Relaxed crystal structures

Nb5W (P-3m1), relaxed in r2SCAN:
{"group": "P-3m1", "cell": {"a": 4.633, "c": 5.667}, "sites": [["W", "1a", 0, 0, 0], ["Nb", "1b", 0, 0, 0.5], ["Nb", "2d", "1/3", "2/3", 0.1628], ["Nb", "2d", "1/3", "2/3", 0.6683]]}

Nb5W (P4/mmm), relaxed in r2SCAN:
{"group": "P4/mmm", "cell": {"a": 3.264, "c": 9.902}, "sites": [["W", "1a", 0, 0, 0], ["Nb", "2h", 0.5, 0.5, 0.1602], ["Nb", "2g", 0, 0, 0.3329], ["Nb", "1d", 0.5, 0.5, 0.5]]}

NbWB4 (P6/mmm), relaxed in r2SCAN:
{"group": "P6/mmm", "cell": {"a": 3.072, "c": 6.579}, "sites": [["W", "1a", 0, 0, 0], ["Nb", "1b", 0, 0, 0.5], ["B", "4h", "1/3", "2/3", 0.2462]]}

Nb4W (Fmmm), relaxed in r2SCAN:
{"group": "Fmmm", "cell": {"a": 3.255, "b": 4.615, "c": 23.309}, "sites": [["W", "4a", 0, 0, 0], ["Nb", "8i", 0, 0, 0.1989], ["Nb", "8i", 0, 0, 0.4039]]}

Nb5W (P2/m), relaxed in r2SCAN:
{"group": "P2/m", "cell": {"a": 2.822, "b": 4.641, "c": 8.047, "beta": 90.22}, "sites": [["W", "1a", 0, 0, 0], ["Nb", "2n", 0.6685, 0.5, 0.1623], ["Nb", "2m", 0.3363, 0, 0.3289], ["Nb", "1f", 0, 0.5, 0.5]]}

Nb5W (Cmmm), relaxed in B3LYP:
{"group": "Cmmm", "cell": {"a": 4.539, "b": 10.024, "c": 4.739}, "sites": [["W", "2a", 0, 0, 0], ["Nb", "4i", 0, 0.3376, 0], ["Nb", "4j", 0, 0.1635, 0.5], ["Nb", "2c", 0.5, 0, 0.5]]}

Nb5W (Cmmm), relaxed in B3LYP:
{"group": "Cmmm", "cell": {"a": 3.285, "b": 13.718, "c": 4.774}, "sites": [["W", "2a", 0, 0, 0], ["Nb", "4i", 0, 0.338, 0], ["Nb", "4j", 0, 0.1668, 0.5], ["Nb", "2c", 0.5, 0, 0.5]]}

Nb2B (Cmcm), relaxed in B3LYP:
{"group": "Cmcm", "cell": {"a": 3.317, "b": 15.687, "c": 3.198}, "sites": [["Nb", "4c", 0, 0.0832, 0.25], ["Nb", "4c", 0, 0.3023, 0.25], ["B", "4c", 0, 0.4684, 0.25]]}

W2B (Cmcm), relaxed in r2SCAN:
{"group": "Cmcm", "cell": {"a": 3.175, "b": 14.725, "c": 3.142}, "sites": [["W", "4c", 0, 0.0834, 0.25], ["W", "4c", 0, 0.2994, 0.25], ["B", "4c", 0, 0.4654, 0.25]]}
